Relaxed structures: P42/mnm MgF2(101) on P63/mmc BaNiO3(10-10)

1 cell of MgF2(101) on 1 of BaNiO3(10-10), with [010] along [0001]; the film is strained by +3.9% and +2.2% in the plane and −2.1% along its normal. The learned potential PET-MAD placed the film on the substrate, for up to three pairs of terminations. DFT then relaxed up to 6 Å on each side of the interface, with the rest of the substrate held and the rest of the film rigid, and the same atoms of each slab alone.

The interface (10 Ba, 32 F, 16 Mg, 10 Ni and 30 O atoms), relaxed in r2SCAN+rVV10:
98
Lattice="4.7635 0 0 0 5.6156 0 0 0 56" pbc="T T F"
O 3.574 0.001 6.566
Ba 3.57 2.812 6.574
O 1.194 1.274 7.295
O 1.194 4.341 7.296
Ni 0.009 0.002 7.977
Ni 2.378 0.001 7.978
O 3.577 1.259 8.709
O 3.576 4.358 8.708
O 1.195 0.002 9.445
Ba 1.188 2.808 9.685
Ba 3.573 0 11.282
O 3.573 2.808 11.461
O 1.191 1.559 12.182
O 1.191 4.057 12.182
Ni 0 2.808 12.903
Ni 2.382 2.808 12.903
O 3.573 1.559 13.624
O 3.573 4.057 13.624
O 1.191 2.808 14.345
Ba 1.191 0 14.524
Ba 3.573 2.808 16.145
O 3.573 0 16.324
O 1.191 1.249 17.045
O 1.191 4.367 17.045
Ni 0 0 17.766
Ni 2.382 0 17.766
O 3.573 1.249 18.487
O 3.573 4.367 18.487
O 1.191 0 19.208
Ba 1.191 2.808 19.387
Ba 3.573 0 21.008
O 3.573 2.808 21.187
O 1.191 1.559 21.908
O 1.191 4.057 21.908
Ni 0 2.808 22.629
Ni 2.382 2.808 22.629
O 3.573 1.559 23.35
O 3.573 4.057 23.35
O 1.191 2.808 24.071
Ba 1.186 0.002 24.276
Ba 3.553 2.806 25.859
O 3.527 0.016 26.098
O 1.16 1.245 26.819
O 1.159 4.377 26.788
Ni 4.718 5.608 27.538
Ni 2.351 5.608 27.551
O 3.543 1.246 28.232
O 3.545 4.335 28.172
Ba 1.176 2.807 28.93
O 1.117 5.581 29.004
F 2.741 4.164 30.805
F 2.284 1.557 30.935
Mg 1.393 5.513 31.189
Mg 3.596 2.72 31.648
F 0.419 3.799 31.992
F 4.612 1.026 32.051
F 2.181 5.367 33.129
F 2.793 2.576 33.358
Mg 3.676 0.864 33.862
Mg 1.28 3.752 33.867
F 0.38 2.066 34.571
F 4.553 4.851 34.572
F 2.752 0.813 35.631
F 2.15 3.661 35.661
Mg 1.269 1.985 36.352
Mg 3.652 4.793 36.352
F 0.347 0.354 37.077
F 4.575 3.163 37.076
F 2.194 1.911 38.099
F 2.727 4.718 38.099
Mg 1.269 0.282 38.824
Mg 3.652 3.089 38.824
F 4.575 1.459 39.549
F 0.347 4.266 39.549
F 2.194 0.207 40.571
F 2.727 3.015 40.571
Mg 3.652 1.386 41.296
Mg 1.269 4.194 41.297
F 0.347 2.562 42.022
F 4.575 5.371 42.021
F 2.727 1.311 43.043
F 2.194 4.119 43.044
Mg 1.269 2.49 43.769
Mg 3.652 5.297 43.769
F 0.347 0.859 44.494
F 4.575 3.668 44.493
F 2.186 2.416 45.532
F 2.734 5.222 45.532
Mg 1.294 0.777 46.255
Mg 3.628 3.585 46.255
F 4.587 1.959 46.92
F 0.339 4.764 46.919
F 2.218 0.657 48.073
F 2.706 3.464 48.072
Mg 3.795 1.798 48.69
Mg 1.13 4.606 48.692
F 4.654 0.27 49.433
F 0.267 3.082 49.432

The strained slab of P42/mnm MgF2(101) alone (32 F and 16 Mg atoms), relaxed in r2SCAN+rVV10:
48
Lattice="4.7635 0 0 0 5.6156 0 0 0 32" pbc="T T F"
F 2.263 1.418 6.636
F 2.652 4.226 6.635
Mg 3.507 2.695 7.365
Mg 1.409 5.502 7.365
F 4.594 1.022 7.987
F 0.323 3.829 7.987
F 2.721 2.532 9.141
F 2.194 5.34 9.141
Mg 3.675 0.898 9.797
Mg 1.241 3.706 9.797
F 0.352 2.069 10.524
F 4.565 4.877 10.524
F 2.746 0.827 11.565
F 2.171 3.634 11.565
Mg 1.267 1.991 12.289
Mg 3.65 4.799 12.289
F 0.345 0.36 13.014
F 4.573 3.169 13.013
F 2.191 1.917 14.036
F 2.724 4.724 14.036
Mg 1.267 0.287 14.761
Mg 3.65 3.095 14.761
F 4.573 1.465 15.486
F 0.345 4.272 15.486
F 2.191 0.213 16.509
F 2.724 3.021 16.508
Mg 3.65 1.391 17.234
Mg 1.267 4.199 17.234
F 0.345 2.568 17.959
F 4.573 5.377 17.958
F 2.724 1.317 18.98
F 2.191 4.125 18.981
Mg 1.267 2.496 19.706
Mg 3.65 5.303 19.706
F 0.345 0.864 20.431
F 4.573 3.673 20.431
F 2.184 2.421 21.469
F 2.732 5.228 21.469
Mg 1.292 0.783 22.192
Mg 3.626 3.591 22.192
F 4.585 1.965 22.857
F 0.337 4.77 22.857
F 2.216 0.662 24.01
F 2.704 3.47 24.01
Mg 3.793 1.804 24.627
Mg 1.128 4.612 24.629
F 4.652 0.276 25.37
F 0.265 3.087 25.369
